Relaxed crystal structures

PtSi2P2 (P21), relaxed in r2SCAN+rVV10:
{"group": "P2_1", "cell": {"a": 4.819, "b": 4.871, "c": 7.225, "beta": 100.95}, "sites": [["Pt", "2a", -0.0035, 0, 0.7514], ["Si", "2a", 0.2095, 0.3146, 0.9973], ["Si", "2a", 0.6237, 0.3387, 0.6614], ["P", "2a", 0.3921, 0.6354, 0.8359], ["P", "2a", 0.7818, 0.6756, 0.5023]]}

PtSi2P2 (Cc), relaxed in r2SCAN+rVV10:
{"group": "Cc", "cell": {"a": 5.365, "b": 10.857, "c": 6.39, "beta": 113.76}, "sites": [["Pt", "4a", 0, 0.9149, 0.25], ["P", "4a", 0.2742, 0.0761, 0.1807], ["Si", "4a", 0.7414, 0.0711, 0.3364], ["P", "4a", 0.275, 0.7581, 0.1778], ["Si", "4a", 0.7236, 0.7638, 0.3146]]}

Na2PtS2 (Cmc21), relaxed in r2SCAN+rVV10:
{"group": "Cmc2_1", "cell": {"a": 3.551, "b": 10.29, "c": 10.746}, "sites": [["Na", "4a", 0, 0.4332, 0.143], ["Na", "4a", 0, 0.1711, 0.359], ["Pt", "4a", 0, 0.1362, 0.0209], ["S", "4a", 0, 0.7213, 0.1403], ["S", "4a", 0, 0.5506, 0.9021]]}

Tl2PtS2 (Cmc21), relaxed in r2SCAN+rVV10:
{"group": "Cmc2_1", "cell": {"a": 3.548, "b": 11.711, "c": 11.735}, "sites": [["Tl", "4a", 0, 0.4471, 0.15], ["Tl", "4a", 0, 0.1612, 0.3546], ["Pt", "4a", 0, 0.1596, 0.0207], ["S", "4a", 0, 0.7329, 0.1311], ["S", "4a", 0, 0.5842, 0.9122]]}

Na2PtC2 (P-3m1), relaxed in r2SCAN+rVV10:
{"group": "P-3m1", "cell": {"a": 4.443, "c": 5.186}, "sites": [["Na", "2d", "1/3", "2/3", 0.2737], ["Pt", "1a", 0, 0, 0], ["C", "2c", 0, 0, 0.3781]]}

PtP2H2 (P21/c), relaxed in r2SCAN+rVV10:
{"group": "P2_1/c", "cell": {"a": 4.652, "b": 5.785, "c": 5.835, "beta": 120.3}, "sites": [["Pt", "2a", 0, 0, 0], ["P", "4e", 0.0984, 0.3755, 0.1659], ["H", "4e", 0.4495, 0.4226, 0.2678]]}

PtP2I2 (P21/c), relaxed in r2SCAN+rVV10:
{"group": "P2_1/c", "cell": {"a": 8.539, "b": 5.735, "c": 5.842, "beta": 103.82}, "sites": [["Pt", "2a", 0, 0, 0], ["P", "4e", 0.0504, 0.3764, 0.1458], ["I", "4e", 0.3335, 0.4922, 0.1771]]}

PtP2H2 (P-3m1), relaxed in r2SCAN+rVV10:
{"group": "P-3m1", "cell": {"a": 3.754, "c": 5.535}, "sites": [["Pt", "1a", 0, 0, 0], ["P", "2d", "1/3", "2/3", 0.1852], ["H", "2d", "1/3", "2/3", 0.4413]]}

PtP2H2 (Pbca), relaxed in r2SCAN+rVV10:
{"group": "Pbca", "cell": {"a": 7.933, "b": 5.783, "c": 5.82}, "sites": [["Pt", "4a", 0, 0, 0], ["P", "8c", 0.0511, 0.376, 0.1259], ["H", "8c", 0.228, 0.4232, 0.0784]]}

K2PtP2 (Cmcm), relaxed in r2SCAN+rVV10:
{"group": "Cmcm", "cell": {"a": 5.745, "b": 17.268, "c": 5.382}, "sites": [["K", "4c", 0, 0.5791, 0.25], ["K", "4c", 0, 0.2839, 0.25], ["Pt", "4c", 0, 0.0201, 0.25], ["P", "8f", 0, 0.8802, 0.0461]]}

K2PtP2 (Cmcm), relaxed in r2SCAN+rVV10:
{"group": "Cmcm", "cell": {"a": 6.219, "b": 13.966, "c": 5.915}, "sites": [["K", "4c", 0, 0.7911, 0.25], ["K", "4c", 0, 0.4217, 0.25], ["Pt", "4a", 0, 0, 0], ["P", "8g", 0.1756, 0.111, 0.25]]}
